Relaxed structures: LiLuSTe

In LiLuSTe, every Lu atom was replaced by Sc, Y or La. Each began in the structure of LiLuSTe, and the atoms and the lattice relaxed within its symmetry.

LiLuSTe (P3m1), relaxed in LDA+SOC (our DFT code):
{"group": "P3m1", "cell": {"a": 4.034, "c": 6.766}, "sites": [["Li", "1a", 0, 0, 0.0006], ["Lu", "1b", "1/3", "2/3", 0.4784], ["S", "1a", 0, 0, 0.6553], ["Te", "1c", "2/3", "1/3", 0.1993]]}

LiLuSTe (P3m1), relaxed in rSCAN (GPAW):
{"group": "P3m1", "cell": {"a": 4.13, "c": 6.927}, "sites": [["Li", "1a", 0, 0, 0.999], ["Lu", "1b", "1/3", "2/3", 0.4787], ["S", "1a", 0, 0, 0.6537], ["Te", "1c", "2/3", "1/3", 0.2022]]}

LiLuSTe (P3m1), relaxed in mBEEF (VASP):
{"group": "P3m1", "cell": {"a": 4.117, "c": 6.837}, "sites": [["Li", "1a", 0, 0, 0.998], ["Lu", "1b", "1/3", "2/3", 0.4808], ["S", "1a", 0, 0, 0.6548], ["Te", "1c", "2/3", "1/3", 0.2]]}

LiLuSTe (P3m1), relaxed in HISS (our DFT code):
{"group": "P3m1", "cell": {"a": 4.137, "c": 6.901}, "sites": [["Li", "1a", 0, 0, 0.9991], ["Lu", "1b", "1/3", "2/3", 0.4788], ["S", "1a", 0, 0, 0.6543], ["Te", "1c", "2/3", "1/3", 0.2014]]}

LiLuSTe (P3m1), relaxed in WC (SIESTA):
{"group": "P3m1", "cell": {"a": 4.086, "c": 6.919}, "sites": [["Li", "1a", 0, 0, 0.9973], ["Lu", "1b", "1/3", "2/3", 0.4789], ["S", "1a", 0, 0, 0.6538], ["Te", "1c", "2/3", "1/3", 0.2036]]}

LiScSTe (P3m1), relaxed in PBEsol (VASP):
{"group": "P3m1", "cell": {"a": 3.951, "c": 6.891}, "sites": [["Li", "1a", 0, 0, 0.9919], ["S", "1a", 0, 0, 0.6491], ["Sc", "1b", "1/3", "2/3", 0.48], ["Te", "1c", "2/3", "1/3", 0.2126]]}

LiScSTe (P3m1), relaxed in LDA+SOC (our DFT code):
{"group": "P3m1", "cell": {"a": 3.908, "c": 6.778}, "sites": [["Li", "1a", 0, 0, 0.9932], ["S", "1a", 0, 0, 0.6501], ["Sc", "1b", "1/3", "2/3", 0.48], ["Te", "1c", "2/3", "1/3", 0.2103]]}

LiScSTe (P3m1), relaxed in rSCAN (GPAW):
{"group": "P3m1", "cell": {"a": 4.0, "c": 6.922}, "sites": [["Li", "1a", 0, 0, 0.9923], ["S", "1a", 0, 0, 0.6487], ["Sc", "1b", "1/3", "2/3", 0.4799], ["Te", "1c", "2/3", "1/3", 0.2128]]}

LiScSTe (P3m1), relaxed in HISS (our DFT code):
{"group": "P3m1", "cell": {"a": 3.992, "c": 6.892}, "sites": [["Li", "1a", 0, 0, 0.9923], ["S", "1a", 0, 0, 0.6492], ["Sc", "1b", "1/3", "2/3", 0.4791], ["Te", "1c", "2/3", "1/3", 0.213]]}

LiYSTe (P3m1), relaxed in PBEsol (VASP):
{"group": "P3m1", "cell": {"a": 4.169, "c": 6.86}, "sites": [["Li", "1a", 0, 0, 0.0027], ["S", "1a", 0, 0, 0.6559], ["Te", "1c", "2/3", "1/3", 0.1959], ["Y", "1b", "1/3", "2/3", 0.4791]]}

LiYSTe (P3m1), relaxed in LDA+SOC (our DFT code):
{"group": "P3m1", "cell": {"a": 4.131, "c": 6.74}, "sites": [["Li", "1a", 0, 0, 0.0046], ["S", "1a", 0, 0, 0.6576], ["Te", "1c", "2/3", "1/3", 0.1926], ["Y", "1b", "1/3", "2/3", 0.4788]]}

LiYSTe (P3m1), relaxed in rSCAN (GPAW):
{"group": "P3m1", "cell": {"a": 4.218, "c": 6.917}, "sites": [["Li", "1a", 0, 0, 0.0019], ["S", "1a", 0, 0, 0.6556], ["Te", "1c", "2/3", "1/3", 0.1967], ["Y", "1b", "1/3", "2/3", 0.4793]]}

LiYSTe (P3m1), relaxed in mBEEF (VASP):
{"group": "P3m1", "cell": {"a": 4.229, "c": 6.857}, "sites": [["Li", "1a", 0, 0, 0.0022], ["S", "1a", 0, 0, 0.6582], ["Te", "1c", "2/3", "1/3", 0.1932], ["Y", "1b", "1/3", "2/3", 0.4801]]}

LiYSTe (P3m1), relaxed in HISS (our DFT code):
{"group": "P3m1", "cell": {"a": 4.213, "c": 6.89}, "sites": [["Li", "1a", 0, 0, 0.0016], ["S", "1a", 0, 0, 0.6559], ["Te", "1c", "2/3", "1/3", 0.1968], ["Y", "1b", "1/3", "2/3", 0.4794]]}

LiLaSTe (P3m1), relaxed in PBEsol (VASP):
{"group": "P3m1", "cell": {"a": 4.426, "c": 6.723}, "sites": [["La", "1b", "1/3", "2/3", 0.4821], ["Li", "1a", 0, 0, 0.0125], ["S", "1a", 0, 0, 0.6567], ["Te", "1c", "2/3", "1/3", 0.1823]]}

LiLaSTe (P3m1), relaxed in r2SCAN (our DFT code):
{"group": "P3m1", "cell": {"a": 4.477, "c": 6.838}, "sites": [["La", "1b", "1/3", "2/3", 0.482], ["Li", "1a", 0, 0, 0.0104], ["S", "1a", 0, 0, 0.6585], ["Te", "1c", "2/3", "1/3", 0.1826]]}

LiLaSTe (P3m1), relaxed in LDA+SOC (our DFT code):
{"group": "P3m1", "cell": {"a": 4.392, "c": 6.598}, "sites": [["La", "1b", "1/3", "2/3", 0.4819], ["Li", "1a", 0, 0, 0.0144], ["S", "1a", 0, 0, 0.6585], ["Te", "1c", "2/3", "1/3", 0.1788]]}

LiLaSTe (P3m1), relaxed in rSCAN (GPAW):
{"group": "P3m1", "cell": {"a": 4.477, "c": 6.85}, "sites": [["La", "1b", "1/3", "2/3", 0.4821], ["Li", "1a", 0, 0, 0.0099], ["S", "1a", 0, 0, 0.658], ["Te", "1c", "2/3", "1/3", 0.1836]]}

LiLaSTe (P3m1), relaxed in mBEEF (VASP):
{"group": "P3m1", "cell": {"a": 4.456, "c": 6.834}, "sites": [["La", "1b", "1/3", "2/3", 0.4835], ["Li", "1a", 0, 0, 0.0069], ["S", "1a", 0, 0, 0.6603], ["Te", "1c", "2/3", "1/3", 0.1829]]}

LiLaSTe (P3m1), relaxed in HISS (our DFT code):
{"group": "P3m1", "cell": {"a": 4.464, "c": 6.827}, "sites": [["La", "1b", "1/3", "2/3", 0.4825], ["Li", "1a", 0, 0, 0.0094], ["S", "1a", 0, 0, 0.6586], ["Te", "1c", "2/3", "1/3", 0.1831]]}

LiLaSTe (P3m1), relaxed in WC (SIESTA):
{"group": "P3m1", "cell": {"a": 4.44, "c": 6.742}, "sites": [["La", "1b", "1/3", "2/3", 0.4818], ["Li", "1a", 0, 0, 0.0119], ["S", "1a", 0, 0, 0.6569], ["Te", "1c", "2/3", "1/3", 0.1831]]}

LiScSTe (P3m1), held on the lattice of LiLuSTe, relaxed in HSE06 (our DFT code):
{"group": "P3m1", "cell": {"a": 4.139, "c": 6.91}, "sites": [["Li", "1a", 0, 0, 0.9944], ["S", "1a", 0, 0, 0.6428], ["Sc", "1b", "1/3", "2/3", 0.4798], ["Te", "1c", "2/3", "1/3", 0.2166]]}

LiScSTe (P3m1), held on the lattice of LiLuSTe, relaxed in PBEsol (VASP):
{"group": "P3m1", "cell": {"a": 4.085, "c": 6.883}, "sites": [["Li", "1a", 0, 0, 0.9939], ["S", "1a", 0, 0, 0.6426], ["Sc", "1b", "1/3", "2/3", 0.4808], ["Te", "1c", "2/3", "1/3", 0.2162]]}

LiScSTe (P3m1), held on the lattice of LiLuSTe, relaxed in r2SCAN (our DFT code):
{"group": "P3m1", "cell": {"a": 4.131, "c": 6.918}, "sites": [["Li", "1a", 0, 0, 0.9944], ["S", "1a", 0, 0, 0.6436], ["Sc", "1b", "1/3", "2/3", 0.4802], ["Te", "1c", "2/3", "1/3", 0.2155]]}

LiScSTe (P3m1), held on the lattice of LiLuSTe, relaxed in LDA+SOC (our DFT code):
{"group": "P3m1", "cell": {"a": 4.034, "c": 6.767}, "sites": [["Li", "1a", 0, 0, 0.995], ["S", "1a", 0, 0, 0.6438], ["Sc", "1b", "1/3", "2/3", 0.4809], ["Te", "1c", "2/3", "1/3", 0.2138]]}

LiScSTe (P3m1), held on the lattice of LiLuSTe, relaxed in rSCAN (GPAW):
{"group": "P3m1", "cell": {"a": 4.13, "c": 6.927}, "sites": [["Li", "1a", 0, 0, 0.9937], ["S", "1a", 0, 0, 0.6429], ["Sc", "1b", "1/3", "2/3", 0.4805], ["Te", "1c", "2/3", "1/3", 0.2166]]}

LiScSTe (P3m1), held on the lattice of LiLuSTe, relaxed in mBEEF (VASP):
{"group": "P3m1", "cell": {"a": 4.12, "c": 6.83}, "sites": [["Li", "1a", 0, 0, 0.9953], ["S", "1a", 0, 0, 0.6475], ["Sc", "1b", "1/3", "2/3", 0.4797], ["Te", "1c", "2/3", "1/3", 0.2111]]}

LiScSTe (P3m1), held on the lattice of LiLuSTe, relaxed in HISS (our DFT code):
{"group": "P3m1", "cell": {"a": 4.137, "c": 6.901}, "sites": [["Li", "1a", 0, 0, 0.9933], ["S", "1a", 0, 0, 0.6429], ["Sc", "1b", "1/3", "2/3", 0.4798], ["Te", "1c", "2/3", "1/3", 0.2176]]}
